Relaxed structures from a DFT study of the B20 CoSi(001) / 7 atomic planes of N-terminated rock-salt TaN(111) / B20 CoSi(001) junction

They can include metastable forms and reference structures, such as a clean host or a free molecule. Learned potentials proposed many of the starting structures, and made any amorphous part.

One of the parted halves (50 Co and 50 Si atoms, net moment 1.8 μB), relaxed in r2SCAN with the first 40 atoms held:
100
Lattice="6.2043 0 0 -3.1022 15.7141 0 0 0 44" pbc="T T F"
Co 4.65 0.257 6.5
Si 3.68 2.484 6.549
Co 1.548 3.4 6.5
Si 0.578 5.627 6.549
Co 4.65 6.543 6.5
Si 3.68 8.77 6.549
Co 1.548 9.686 6.5
Si 0.578 11.913 6.549
Co -1.554 12.829 6.5
Si -2.524 15.055 6.549
Co 2.201 0.913 7.411
Si -0.001 1.9 7.367
Co 5.304 4.056 7.411
Si 3.102 5.043 7.367
Co 2.201 7.199 7.411
Si -0.001 8.185 7.367
Co -0.901 10.341 7.411
Si 3.102 11.328 7.367
Co 2.201 13.484 7.411
Si -0.001 14.471 7.367
Co 0.003 0.002 8.679
Si 4.075 0.918 8.728
Co 3.105 3.145 8.679
Si 0.973 4.061 8.728
Co 0.003 6.288 8.679
Si 4.075 7.204 8.728
Co 3.105 9.431 8.679
Si 0.973 10.347 8.728
Co 0.003 12.573 8.679
Si -2.129 13.489 8.728
Si 1.552 1.503 9.546
Si 4.654 4.645 9.546
Si 1.552 7.788 9.546
Si -1.55 10.931 9.546
Si 1.552 14.074 9.546
Co 5.554 2.489 9.59
Co 2.452 5.632 9.59
Co -0.65 8.775 9.59
Co 2.452 11.918 9.59
Co -0.65 15.061 9.59
Co 4.644 0.249 10.871
Si 3.683 2.48 10.929
Co 1.548 3.393 10.868
Si 0.578 5.62 10.927
Co 4.648 6.538 10.868
Si 3.679 8.76 10.928
Co 1.545 9.676 10.866
Si 0.574 11.895 10.916
Co -1.581 12.802 10.879
Si -2.527 15.053 10.922
Si 0 1.896 11.729
Si 3.104 5.037 11.731
Si 0.001 8.175 11.729
Si 3.091 11.304 11.742
Si -0.002 14.476 11.725
Co 2.201 0.908 11.779
Co 5.303 4.051 11.778
Co 2.199 7.19 11.777
Co -0.9 10.341 11.781
Co 2.203 13.46 11.781
Co -0.001 12.596 13.025
Co 0.004 0.015 13.051
Si 4.061 0.913 13.125
Co 3.107 3.161 13.055
Si 0.958 4.056 13.124
Co 0.004 6.301 13.056
Si 4.06 7.196 13.125
Co 3.109 9.432 13.066
Si 0.96 10.326 13.12
Si -2.152 13.489 13.133
Si 1.55 1.493 13.933
Co 5.552 2.46 13.936
Si 4.654 4.636 13.932
Co 2.45 5.603 13.939
Si 1.55 7.777 13.933
Co -0.65 8.747 13.935
Si -1.56 10.92 13.932
Co 2.415 11.888 13.93
Si 1.547 14.064 13.939
Co -0.651 15.025 13.939
Co 4.702 0.248 15.212
Co 1.596 3.394 15.212
Co 4.698 6.535 15.214
Co 1.602 9.684 15.218
Co -1.506 12.818 15.207
Si 3.735 2.479 15.483
Si 0.634 5.618 15.486
Si 3.737 8.76 15.48
Si 0.632 11.911 15.501
Si -2.465 15.05 15.495
Co 2.224 0.865 16.037
Co 5.323 4.005 16.041
Co 2.218 7.153 16.044
Co -0.88 10.295 16.042
Si 0.079 1.866 16.089
Si 3.177 5.012 16.09
Si 0.072 8.154 16.083
Si 3.174 11.303 16.09
Co 2.214 13.442 16.059
Si 0.075 14.451 16.103

One of the parted halves (50 Co, 48 N, 50 Si and 36 Ta atoms), relaxed in r2SCAN with the first 40 atoms held:
184
Lattice="6.2043 0 0 -3.1022 15.7141 0 0 0 44" pbc="T T F"
Co 0.355 3.09 33.927
Co 3.457 6.232 33.927
Co 0.355 9.375 33.927
Co 3.457 12.518 33.927
Co 0.355 15.661 33.927
Si 1.325 0.863 33.976
Si 4.427 4.006 33.976
Si 1.325 7.148 33.976
Si -1.777 10.291 33.976
Si 1.325 13.434 33.976
Si 5.006 1.447 34.795
Co 2.804 2.434 34.839
Si 1.903 4.59 34.795
Co -0.299 5.577 34.839
Si -1.199 7.733 34.795
Co 2.804 8.72 34.839
Si 1.903 10.876 34.795
Co -0.299 11.862 34.839
Si -1.199 14.018 34.795
Co 2.804 15.005 34.839
Co 1.9 0.202 36.106
Co 5.002 3.345 36.106
Co 1.9 6.488 36.106
Co -1.203 9.63 36.106
Co 1.9 12.773 36.106
Si 0.93 2.429 36.155
Si 4.032 5.572 36.155
Si 0.93 8.714 36.155
Si -2.172 11.857 36.155
Si 0.93 15 36.155
Co 5.655 0.858 37.017
Si 3.453 1.844 36.973
Co 2.553 4 37.017
Si 0.351 4.987 36.973
Co -0.549 7.143 37.017
Si 3.453 8.13 36.973
Co 2.553 10.286 37.017
Si 0.351 11.273 36.973
Co -0.549 13.429 37.017
Si -2.751 14.416 36.973
N 1.445 4.557 17.818
N -0.101 1.86 17.901
N 3.022 1.917 17.878
N 4.519 4.561 17.893
N -0.141 7.172 17.85
N 2.947 7.183 17.896
N 3.022 12.392 17.947
N 1.441 14.944 17.914
N -1.658 9.831 17.979
N 1.434 9.793 17.962
N -0.062 12.397 17.99
N -1.653 14.949 17.967
Ta -0.139 3.609 18.633
Ta 1.378 6.293 18.638
Ta 4.52 1.012 18.716
Ta 2.949 3.604 18.815
Ta 4.439 6.338 18.809
Ta -0.113 8.941 18.763
Ta 1.486 11.53 18.793
Ta -1.593 11.596 18.821
Ta 2.996 14.204 18.759
Ta 1.51 1.01 19.121
Ta 3.038 8.901 19.098
Ta -0.164 14.235 19.071
N 1.356 2.96 20.092
N -0.039 5.436 20.104
N -1.489 8.006 20.144
N 4.585 2.858 20.17
N 3.006 5.433 20.195
N 1.353 8.052 20.239
N 2.967 10.718 20.213
N 6.02 0.062 20.273
N 3.254 0.193 20.251
N -0.134 10.652 20.287
N -1.706 13.187 20.318
N 1.503 13.241 20.293
Ta 2.913 1.9 21.343
Ta 3.037 7.284 21.356
Ta 0.027 1.939 21.481
Ta 1.369 4.563 21.526
Ta -1.857 9.658 21.545
Ta -1.587 15.086 21.472
Ta 4.715 4.602 21.552
Ta -0.235 7.079 21.566
Ta 1.458 9.884 21.661
Ta 2.854 12.234 21.693
Ta -0.023 12.378 21.671
Ta 1.411 14.971 21.772
N 1.467 6.356 22.633
N 4.529 1.159 22.677
N 3.035 3.65 22.659
N 1.489 1.007 22.798
N -0.112 3.747 22.786
N 4.411 6.363 22.763
N -0.2 8.923 22.794
N -1.662 11.489 22.785
N 3.066 14.094 22.809
N 2.929 8.854 22.892
N -0.331 14.081 22.891
N 1.468 11.435 23.101
Ta 1.372 2.814 23.879
Ta 3.051 0.195 24
Ta 4.603 2.886 24.018
Ta 2.941 5.422 23.966
Ta 1.43 7.964 23.993
Ta -0.198 10.749 24.14
Ta 1.372 13.316 24.051
Ta 4.424 8.003 24.231
Ta -1.805 13.439 24.378
N -0.093 2.045 25.047
N 1.491 4.534 24.996
N -0.181 7.117 24.966
N 3.06 2.016 25.114
N 4.514 4.598 25.072
N -0.277 12.416 25.123
N 2.898 7.121 25.236
N -1.665 9.723 25.309
N 1.227 9.541 25.432
N 2.858 12.536 25.381
N 1.285 15.05 25.385
N -1.581 15.156 25.364
Ta -0.037 5.4 25.79
Ta 6.051 0.339 25.872
Ta 2.859 10.609 25.86
Si 3.215 2.036 26.928
Si 0.938 8.821 27.201
Si 0.921 14.909 27.298
Co 1.897 0.132 27.414
Co 2.013 6.596 27.363
Co -1.246 9.753 27.377
Co 2.176 12.705 27.426
Co 5.042 3.365 27.496
Si 0.951 2.368 27.615
Si 4.074 5.532 27.573
Si -1.916 11.88 27.741
Si 3.464 8.155 28.135
Si 0.445 11.307 28.126
Co -0.528 7.193 28.221
Co 5.662 0.753 28.27
Co 2.558 3.977 28.278
Si 0.462 5.016 28.291
Co 2.558 10.268 28.311
Si -2.709 14.357 28.258
Co -0.457 13.45 28.379
Si 1.335 7.184 29.545
Co 0.339 9.386 29.506
Si 1.381 0.846 29.6
Co 0.362 3.068 29.627
Si 4.405 3.938 29.605
Co 3.448 6.239 29.595
Si -1.775 10.25 29.648
Si 1.386 13.43 29.605
Co 0.375 15.638 29.557
Co 3.473 12.496 29.69
Si 4.946 1.451 30.388
Si 1.917 4.587 30.432
Co -0.306 5.579 30.441
Si -1.191 7.742 30.385
Si 1.874 10.871 30.446
Co 2.779 2.426 30.53
Co 2.792 8.717 30.461
Co -0.288 11.844 30.486
Si -1.167 14.033 30.454
Co 2.81 15.016 30.475
Co 1.883 6.501 31.733
Co 1.902 0.203 31.761
Si 0.917 2.415 31.811
Co 4.995 3.35 31.76
Si 4.029 5.57 31.787
Si 0.924 8.708 31.781
Co -1.196 9.618 31.76
Si -2.161 11.842 31.826
Co 1.895 12.78 31.775
Si 0.933 15 31.789
Si 3.454 1.849 32.62
Si 0.344 4.992 32.597
Co -0.555 7.141 32.638
Si 3.448 8.123 32.6
Si 0.353 11.274 32.617
Si -2.755 14.421 32.613
Co 5.644 0.86 32.652
Co 2.548 4.013 32.659
Co 2.544 10.276 32.655
Co -0.55 13.43 32.66

One of the parted halves (50 Co, 48 N, 50 Si and 36 Ta atoms, net moment 4.5 μB), relaxed in r2SCAN with the first 40 atoms held:
184
Lattice="6.2043 0 0 -3.1022 15.7141 0 0 0 44" pbc="T T F"
Co 0.355 3.09 33.927
Co 3.457 6.232 33.927
Co 0.355 9.375 33.927
Co 3.457 12.518 33.927
Co 0.355 15.661 33.927
Si 1.325 0.863 33.976
Si 4.427 4.006 33.976
Si 1.325 7.148 33.976
Si -1.777 10.291 33.976
Si 1.325 13.434 33.976
Si 5.006 1.447 34.795
Co 2.804 2.434 34.839
Si 1.903 4.59 34.795
Co -0.299 5.577 34.839
Si -1.199 7.733 34.795
Co 2.804 8.72 34.839
Si 1.903 10.876 34.795
Co -0.299 11.862 34.839
Si -1.199 14.018 34.795
Co 2.804 15.005 34.839
Co 1.9 0.202 36.106
Co 5.002 3.345 36.106
Co 1.9 6.488 36.106
Co -1.203 9.63 36.106
Co 1.9 12.773 36.106
Si 0.93 2.429 36.155
Si 4.032 5.572 36.155
Si 0.93 8.714 36.155
Si -2.172 11.857 36.155
Si 0.93 15 36.155
Co 5.655 0.858 37.017
Si 3.453 1.844 36.973
Co 2.553 4 37.017
Si 0.351 4.987 36.973
Co -0.549 7.143 37.017
Si 3.453 8.13 36.973
Co 2.553 10.286 37.017
Si 0.351 11.273 36.973
Co -0.549 13.429 37.017
Si -2.751 14.416 36.973
N 1.43 4.546 17.778
N -0.162 7.166 17.824
N -0.121 1.858 17.884
N 2.994 1.913 17.854
N 4.518 4.561 17.87
N 2.927 7.169 17.86
N -1.678 9.825 17.945
N 1.402 9.779 17.934
N 2.996 12.381 17.905
N -1.681 14.948 17.935
N 1.42 14.949 17.885
N -0.086 12.394 17.961
Ta -0.144 3.603 18.623
Ta 1.356 6.293 18.594
Ta 4.503 1.01 18.706
Ta 2.965 3.627 18.723
Ta -0.147 8.925 18.744
Ta 2.968 14.184 18.714
Ta 4.409 6.364 18.83
Ta 1.458 11.511 18.759
Ta -1.617 11.583 18.778
Ta 1.498 0.98 19.086
Ta 3.014 8.886 19.073
Ta -0.185 14.23 19.054
N 1.376 2.937 20.053
N 4.553 2.853 20.138
N -0.054 5.421 20.082
N 6.006 0.079 20.247
N 3.239 0.183 20.227
N 2.97 5.406 20.165
N -1.487 8.003 20.152
N 1.332 8.035 20.214
N 2.949 10.716 20.174
N -0.148 10.658 20.263
N -1.737 13.188 20.283
N 1.498 13.242 20.252
Ta 2.889 1.879 21.322
Ta 3.018 7.258 21.301
Ta -1.61 15.083 21.428
Ta -0.02 1.978 21.486
Ta 1.33 4.527 21.5
Ta 4.694 4.574 21.53
Ta -1.878 9.663 21.503
Ta -0.2 7.058 21.568
Ta 1.444 9.876 21.628
Ta -0.052 12.406 21.635
Ta 2.835 12.226 21.651
Ta 1.393 14.948 21.743
N 3.007 3.646 22.636
N 1.485 6.321 22.615
N 4.509 1.133 22.655
N 4.391 6.349 22.715
N -1.68 11.482 22.749
N 1.472 1.008 22.767
N -0.119 3.799 22.815
N 2.92 8.84 22.836
N -0.224 8.93 22.765
N 3.047 14.083 22.777
N -0.364 14.091 22.872
N 1.43 11.435 23.052
Ta 1.352 2.813 23.861
Ta 4.611 2.857 23.944
Ta 1.412 7.965 23.944
Ta 3.033 0.18 23.978
Ta 2.935 5.427 23.99
Ta 1.352 13.314 24.019
Ta -0.217 10.738 24.119
Ta 4.429 7.987 24.168
Ta -1.834 13.421 24.345
N -0.187 7.113 24.931
N -0.11 2.023 25.015
N 1.481 4.528 24.993
N 3.045 2.002 25.071
N 4.479 4.573 25.053
N -0.299 12.406 25.092
N 2.892 7.115 25.2
N -1.677 9.708 25.277
N 2.83 12.515 25.349
N -1.601 15.134 25.334
N 1.226 9.537 25.4
N 1.275 15.043 25.363
Ta -0.072 5.386 25.756
Ta 2.858 10.595 25.841
Ta 6.04 0.326 25.855
Si 3.193 2.016 26.879
Si 0.938 8.817 27.171
Si 0.914 14.902 27.274
Co 1.897 0.112 27.388
Co 2.001 6.586 27.361
Co -1.244 9.743 27.368
Co 2.182 12.696 27.41
Co 5.045 3.332 27.475
Si 4.068 5.533 27.545
Si 0.949 2.365 27.574
Si -1.91 11.88 27.714
Si 3.457 8.148 28.1
Si 0.44 11.303 28.102
Si 0.456 5.002 28.245
Co -0.53 7.189 28.2
Si -2.704 14.348 28.233
Co 5.661 0.757 28.267
Co 2.567 3.957 28.281
Co 2.555 10.263 28.301
Co -0.449 13.448 28.373
Si 1.336 7.182 29.523
Co 0.354 9.388 29.492
Co 0.377 15.652 29.547
Si 1.378 0.844 29.572
Co 0.374 3.066 29.603
Si 4.415 3.942 29.596
Co 3.452 6.248 29.582
Si -1.771 10.251 29.631
Si 1.395 13.416 29.587
Co 3.482 12.491 29.673
Si 4.959 1.454 30.378
Si 1.914 4.592 30.422
Co -0.305 5.576 30.421
Si -1.185 7.741 30.371
Si 1.879 10.879 30.435
Si -1.165 14.022 30.441
Co 2.771 2.422 30.521
Co 2.778 8.72 30.45
Co -0.285 11.842 30.481
Co 2.804 15.017 30.456
Co 1.915 0.201 31.732
Co 4.996 3.343 31.747
Co 1.89 6.502 31.714
Co -1.191 9.61 31.742
Si 0.916 2.414 31.806
Si 4.035 5.572 31.778
Si 0.928 8.711 31.783
Si -2.157 11.839 31.817
Co 1.903 12.784 31.764
Si 0.942 14.996 31.783
Co 5.654 0.851 32.647
Si 3.464 1.845 32.615
Co 2.556 4.01 32.649
Si 0.351 4.988 32.582
Co -0.55 7.131 32.632
Si 3.456 8.123 32.587
Co 2.552 10.279 32.65
Si 0.359 11.274 32.611
Si -2.747 14.416 32.598
Co -0.547 13.435 32.653

One of the parted halves (49 Co, 48 N, 49 Si and 36 Ta atoms), relaxed in r2SCAN with the first 40 atoms held:
182
Lattice="6.2043 0 0 -3.1022 15.7141 0 0 0 44" pbc="T T F"
Co 4.65 0.257 6.5
Si 3.68 2.484 6.549
Co 1.548 3.4 6.5
Si 0.578 5.627 6.549
Co 4.65 6.543 6.5
Si 3.68 8.77 6.549
Co 1.548 9.686 6.5
Si 0.578 11.913 6.549
Co -1.554 12.829 6.5
Si -2.524 15.055 6.549
Co 2.201 0.913 7.411
Si -0.001 1.9 7.367
Co 5.304 4.056 7.411
Si 3.102 5.043 7.367
Co 2.201 7.199 7.411
Si -0.001 8.185 7.367
Co -0.901 10.341 7.411
Si 3.102 11.328 7.367
Co 2.201 13.484 7.411
Si -0.001 14.471 7.367
Co 0.003 0.002 8.679
Si 4.075 0.918 8.728
Co 3.105 3.145 8.679
Si 0.973 4.061 8.728
Co 0.003 6.288 8.679
Si 4.075 7.204 8.728
Co 3.105 9.431 8.679
Si 0.973 10.347 8.728
Co 0.003 12.573 8.679
Si -2.129 13.489 8.728
Si 1.552 1.503 9.546
Si 4.654 4.645 9.546
Si 1.552 7.788 9.546
Si -1.55 10.931 9.546
Si 1.552 14.074 9.546
Co 5.554 2.489 9.59
Co 2.452 5.632 9.59
Co -0.65 8.775 9.59
Co 2.452 11.918 9.59
Co -0.65 15.061 9.59
Co 1.551 3.388 10.846
Co 4.649 6.564 10.843
Co 4.649 0.238 10.874
Si 3.683 2.445 10.9
Si 0.578 5.633 10.879
Si 3.67 8.806 10.902
Co 1.538 9.711 10.868
Si 0.57 11.918 10.934
Co -1.576 12.834 10.889
Si -2.529 15.049 10.933
Si 0.009 1.877 11.72
Co 5.314 4.041 11.711
Si 3.109 5.04 11.683
Co 2.194 7.236 11.742
Si 0.004 8.218 11.716
Co 2.223 0.88 11.785
Co -0.913 10.349 11.783
Si 3.073 11.352 11.76
Co 2.186 13.48 11.833
Si 0.004 14.47 11.769
Co 3.129 3.118 12.989
Si 0.987 4.061 13.011
Co 0.045 6.329 12.967
Si 4.079 7.251 13.012
Co 0.011 12.604 13.05
Co 0.012 0.026 13.067
Co 3.065 9.462 13.05
Si -2.147 13.553 13.121
Si 4.087 0.842 13.207
Si 0.94 10.346 13.177
Si 4.672 4.629 13.785
Co 2.45 5.656 13.821
Si 1.595 1.465 13.931
Co 5.573 2.454 13.924
Si 1.571 7.833 13.93
Si -1.58 10.906 13.913
Co -0.618 8.764 13.969
Co 2.278 11.94 14.113
Si 1.528 14.074 14.082
Co -0.622 15.071 14.055
Co 4.674 6.505 14.993
Co 1.559 3.422 15.071
Co -1.563 12.785 15.064
Si 3.704 2.536 15.247
Si 0.601 5.573 15.219
Si 3.627 8.707 15.257
Co 4.844 0.149 15.479
Co 1.466 9.667 15.634
Si 0.452 11.89 15.593
Si -2.296 15.013 15.634
Si 3.181 4.942 15.905
Co 5.263 4.067 15.958
Co 2.312 7.009 16.025
Si 0.086 1.93 16.055
Si 0.029 7.799 16.079
Co -1.123 10.192 16.128
Si 3.155 11.429 16.073
Co 2.333 1.059 16.158
N 0.169 12.473 17.309
N 1.567 14.992 17.453
N -1.668 15.056 17.468
N 3.025 12.286 17.61
N 2.899 1.99 17.728
N 4.356 4.592 17.693
N 1.571 9.745 17.663
N -0.118 1.863 17.819
N 2.998 7.227 17.811
N -0.255 7.297 17.788
N -1.724 9.753 17.818
N 1.419 4.562 17.895
Ta 4.423 0.892 18.485
Ta -0.238 3.728 18.528
Ta 1.381 6.387 18.546
Ta 3.073 14.046 18.581
Ta -0.158 14.079 18.602
Ta -1.406 11.628 18.68
Ta -0.039 9.149 18.761
Ta 1.382 11.514 18.819
Ta 1.482 1.036 18.928
Ta 2.904 3.612 18.979
Ta 4.437 6.345 18.988
Ta 3.004 8.976 18.957
N 3.182 0.104 19.99
N 5.96 0.156 19.968
N -0.147 5.432 20
N 3.086 10.804 19.968
N 1.552 13.384 19.989
N 4.586 2.842 20.086
N 1.21 2.883 20.122
N 2.825 5.406 20.131
N 1.342 8.006 20.125
N -1.755 13.342 20.054
N -1.57 8.142 20.165
N -0.179 10.641 20.241
Ta -0.107 12.528 21.131
Ta 2.884 1.917 21.23
Ta -1.647 15.196 21.299
Ta -0.138 1.834 21.379
Ta 3.021 7.135 21.363
Ta 1.568 9.871 21.423
Ta 2.939 12.293 21.396
Ta 1.236 4.667 21.451
Ta 4.556 4.678 21.471
Ta -0.21 7.102 21.496
Ta -1.874 9.845 21.461
Ta 1.506 15.025 21.468
N 3.08 14.178 22.537
N 4.483 1.187 22.575
N -0.201 3.614 22.638
N 2.943 3.687 22.601
N -1.59 11.632 22.563
N 1.313 11.617 22.595
N -0.224 14.139 22.571
N 1.35 1.131 22.667
N 1.392 6.429 22.686
N 2.87 8.906 22.722
N -0.147 8.982 22.658
N 4.579 6.302 22.805
Ta 2.979 0.254 23.735
Ta 2.927 5.528 23.817
Ta 1.46 13.406 23.803
Ta 1.408 2.835 23.916
Ta 4.407 8.063 23.872
Ta -0.167 10.803 24.047
Ta -1.81 13.364 23.977
Ta 4.549 2.842 24.106
Ta 1.384 8.043 24.14
N 2.954 2.006 24.88
N -0.167 12.515 24.87
N 1.376 15.108 24.94
N 1.37 4.601 24.955
N 4.464 4.587 25.041
N 2.919 7.237 25.017
N -1.691 9.882 24.99
N 1.36 9.873 25.043
N 2.928 12.494 25.047
N -1.668 15.102 24.968
N -0.14 2.01 25.106
N -0.18 7.251 25.087
Ta 6.051 0.179 25.643
Ta -0.162 5.443 25.68
Ta 2.955 10.72 25.69

One of the parted halves (49 Co, 48 N, 49 Si and 36 Ta atoms, net moment 3.7 μB), relaxed in r2SCAN with the first 40 atoms held:
182
Lattice="6.2043 0 0 -3.1022 15.7141 0 0 0 44" pbc="T T F"
Co 4.65 0.257 6.5
Si 3.68 2.484 6.549
Co 1.548 3.4 6.5
Si 0.578 5.627 6.549
Co 4.65 6.543 6.5
Si 3.68 8.77 6.549
Co 1.548 9.686 6.5
Si 0.578 11.913 6.549
Co -1.554 12.829 6.5
Si -2.524 15.055 6.549
Co 2.201 0.913 7.411
Si -0.001 1.9 7.367
Co 5.304 4.056 7.411
Si 3.102 5.043 7.367
Co 2.201 7.199 7.411
Si -0.001 8.185 7.367
Co -0.901 10.341 7.411
Si 3.102 11.328 7.367
Co 2.201 13.484 7.411
Si -0.001 14.471 7.367
Co 0.003 0.002 8.679
Si 4.075 0.918 8.728
Co 3.105 3.145 8.679
Si 0.973 4.061 8.728
Co 0.003 6.288 8.679
Si 4.075 7.204 8.728
Co 3.105 9.431 8.679
Si 0.973 10.347 8.728
Co 0.003 12.573 8.679
Si -2.129 13.489 8.728
Si 1.552 1.503 9.546
Si 4.654 4.645 9.546
Si 1.552 7.788 9.546
Si -1.55 10.931 9.546
Si 1.552 14.074 9.546
Co 5.554 2.489 9.59
Co 2.452 5.632 9.59
Co -0.65 8.775 9.59
Co 2.452 11.918 9.59
Co -0.65 15.061 9.59
Co 1.556 3.383 10.849
Co 4.653 0.231 10.88
Si 3.687 2.438 10.918
Si 0.58 5.625 10.891
Co 4.649 6.559 10.851
Si 3.676 8.801 10.914
Co 1.546 9.701 10.874
Si 0.578 11.906 10.944
Co -1.574 12.82 10.894
Si -2.525 15.042 10.947
Si 0.01 1.873 11.73
Co 5.314 4.039 11.723
Si 3.116 5.03 11.687
Si 0.008 8.221 11.724
Co 2.226 0.876 11.802
Co 2.202 7.219 11.765
Co -0.904 10.353 11.803
Si 3.072 11.34 11.77
Si 0.007 14.471 11.774
Co 2.187 13.463 11.855
Co 3.128 3.126 13.008
Si 0.984 4.046 13.019
Co 0.056 6.337 12.98
Si 4.087 7.253 13.028
Co 0.019 0.022 13.08
Co 3.068 9.461 13.066
Co 0.002 12.609 13.052
Si -2.154 13.539 13.138
Si 4.089 0.839 13.223
Si 0.945 10.332 13.203
Si 4.689 4.618 13.808
Co 2.441 5.64 13.831
Co 5.575 2.449 13.937
Si -1.579 10.889 13.936
Si 1.595 1.456 13.953
Si 1.585 7.835 13.958
Co -0.606 8.745 13.993
Co 2.273 11.937 14.142
Si 1.522 14.07 14.118
Co -0.625 15.049 14.06
Co 4.692 6.498 15.006
Co 1.573 3.417 15.077
Co -1.531 12.774 15.098
Si 3.719 2.539 15.284
Si 0.611 5.573 15.254
Si 3.648 8.705 15.282
Co 4.868 0.175 15.46
Co 1.503 9.68 15.634
Si 0.469 11.918 15.668
Si -2.292 15.022 15.657
Si 3.177 4.941 15.904
Co 5.267 4.073 15.992
Co 2.332 7.013 16.049
Si 0.088 1.951 16.084
Si 0.053 7.793 16.112
Co -1.11 10.226 16.148
Si 3.172 11.455 16.125
Co 2.338 1.049 16.182
N 0.224 12.484 17.395
N 1.596 15.017 17.537
N -1.629 15.06 17.462
N 1.611 9.758 17.747
N 3.071 12.31 17.668
N 2.979 1.983 17.792
N 4.445 4.58 17.763
N -0.212 7.296 17.825
N -0.058 1.857 17.852
N 1.492 4.548 17.922
N 3.056 7.229 17.855
N -1.674 9.754 17.853
Ta 1.436 6.386 18.549
Ta 4.489 0.902 18.587
Ta -0.157 3.715 18.578
Ta -1.361 11.622 18.728
Ta -0.127 14.123 18.663
Ta 3.153 14.075 18.65
Ta -0.001 9.142 18.804
Ta 1.423 11.538 18.88
Ta 1.547 1.021 18.953
Ta 2.977 3.627 19.031
Ta 4.501 6.311 19.036
Ta 3.054 8.978 19.003
N 6.03 0.16 20.022
N -0.07 5.433 20.04
N 3.141 10.801 20.006
N 3.236 0.096 20.074
N 4.653 2.839 20.144
N -1.701 13.33 20.112
N 1.604 13.387 20.072
N 1.284 2.866 20.16
N 2.867 5.411 20.165
N 1.4 7.997 20.155
N -1.524 8.125 20.212
N -0.117 10.619 20.279
Ta -0.061 12.505 21.165
Ta 2.943 1.905 21.281
Ta -0.054 1.826 21.444
Ta 3.067 7.119 21.404
Ta 3.016 12.27 21.443
Ta -1.588 15.176 21.361
Ta 1.294 4.676 21.486
Ta 4.609 4.68 21.494
Ta -0.123 7.1 21.534
Ta -1.806 9.852 21.501
Ta 1.636 9.869 21.458
Ta 1.592 15.031 21.533
N 4.552 1.186 22.628
N -1.523 11.628 22.622
N 1.383 11.635 22.628
N -0.137 14.135 22.614
N 3.146 14.151 22.601
N 1.418 1.152 22.728
N -0.11 3.616 22.679
N 2.986 3.686 22.654
N 1.452 6.423 22.745
N -0.075 8.984 22.699
N 4.647 6.314 22.832
N 2.939 8.897 22.754
Ta 3.031 0.263 23.773
Ta 3.004 5.541 23.858
Ta 4.479 8.067 23.92
Ta 1.528 13.426 23.899
Ta 1.466 2.854 24.075
Ta 4.599 2.863 24.118
Ta -0.105 10.793 24.097
Ta -1.726 13.379 24.055
Ta 1.442 8.049 24.199
N 3.014 2.011 24.938
N -0.087 12.504 24.921
N 1.478 4.599 25.042
N -1.597 9.866 25.049
N -1.57 15.091 25.036
N 1.404 15.094 25.011
N 4.491 4.576 25.081
N 2.986 7.248 25.056
N -0.121 7.294 25.145
N 1.405 9.865 25.097
N 3.005 12.53 25.126
N -0.093 2.065 25.17
Ta 6.112 0.197 25.632
Ta -0.113 5.456 25.669
Ta 3.024 10.719 25.689

One of the parted halves (50 Co and 50 Si atoms), relaxed in r2SCAN with the first 40 atoms held:
100
Lattice="6.2043 0 0 -3.1022 15.7141 0 0 0 44" pbc="T T F"
Co 0.355 3.09 33.927
Co 3.457 6.232 33.927
Co 0.355 9.375 33.927
Co 3.457 12.518 33.927
Co 0.355 15.661 33.927
Si 1.325 0.863 33.976
Si 4.427 4.006 33.976
Si 1.325 7.148 33.976
Si -1.777 10.291 33.976
Si 1.325 13.434 33.976
Si 5.006 1.447 34.795
Co 2.804 2.434 34.839
Si 1.903 4.59 34.795
Co -0.299 5.577 34.839
Si -1.199 7.733 34.795
Co 2.804 8.72 34.839
Si 1.903 10.876 34.795
Co -0.299 11.862 34.839
Si -1.199 14.018 34.795
Co 2.804 15.005 34.839
Co 1.9 0.202 36.106
Co 5.002 3.345 36.106
Co 1.9 6.488 36.106
Co -1.203 9.63 36.106
Co 1.9 12.773 36.106
Si 0.93 2.429 36.155
Si 4.032 5.572 36.155
Si 0.93 8.714 36.155
Si -2.172 11.857 36.155
Si 0.93 15 36.155
Co 5.655 0.858 37.017
Si 3.453 1.844 36.973
Co 2.553 4 37.017
Si 0.351 4.987 36.973
Co -0.549 7.143 37.017
Si 3.453 8.13 36.973
Co 2.553 10.286 37.017
Si 0.351 11.273 36.973
Co -0.549 13.429 37.017
Si -2.751 14.416 36.973
Co 1.951 0.202 27.542
Si 0.976 2.33 27.499
Co 5.053 3.344 27.542
Si 4.079 5.473 27.499
Co 1.951 6.487 27.542
Si 0.976 8.616 27.499
Co -1.151 9.63 27.542
Si -2.126 11.759 27.499
Co 1.951 12.773 27.542
Si 0.977 14.901 27.499
Si 3.459 1.823 28.105
Si 0.357 4.966 28.105
Si 3.459 8.109 28.105
Si 0.356 11.252 28.105
Si -2.746 14.394 28.106
Co 5.629 0.819 28.316
Co 2.527 3.961 28.316
Co -0.576 7.104 28.315
Co 2.527 10.247 28.316
Co -0.575 13.39 28.316
Si 1.325 0.854 29.617
Co 0.374 3.08 29.602
Si 4.427 3.997 29.616
Co 3.476 6.223 29.603
Si 1.325 7.14 29.616
Co 0.373 9.366 29.602
Si -1.777 10.283 29.616
Co 3.476 12.508 29.602
Si 1.325 13.426 29.617
Co 0.374 15.651 29.602
Si 4.998 1.454 30.419
Si 1.896 4.597 30.419
Si -1.206 7.74 30.419
Si 1.896 10.882 30.419
Si -1.206 14.025 30.419
Co 2.794 2.427 30.474
Co -0.308 5.57 30.474
Co 2.794 8.713 30.474
Co -0.309 11.856 30.474
Co 2.794 14.999 30.474
Co 1.896 0.203 31.757
Si 0.928 2.424 31.8
Co 4.998 3.346 31.757
Si 4.03 5.567 31.8
Co 1.896 6.489 31.757
Si 0.928 8.71 31.8
Co -1.207 9.632 31.757
Si -2.174 11.853 31.8
Co 1.895 12.774 31.757
Si 0.928 14.995 31.8
Si 3.45 1.846 32.609
Si 0.347 4.989 32.608
Si 3.45 8.132 32.608
Si 0.347 11.275 32.608
Si -2.755 14.417 32.609
Co 5.649 0.858 32.653
Co 2.547 4.001 32.653
Co -0.555 7.144 32.653
Co 2.547 10.287 32.653
Co -0.555 13.43 32.653
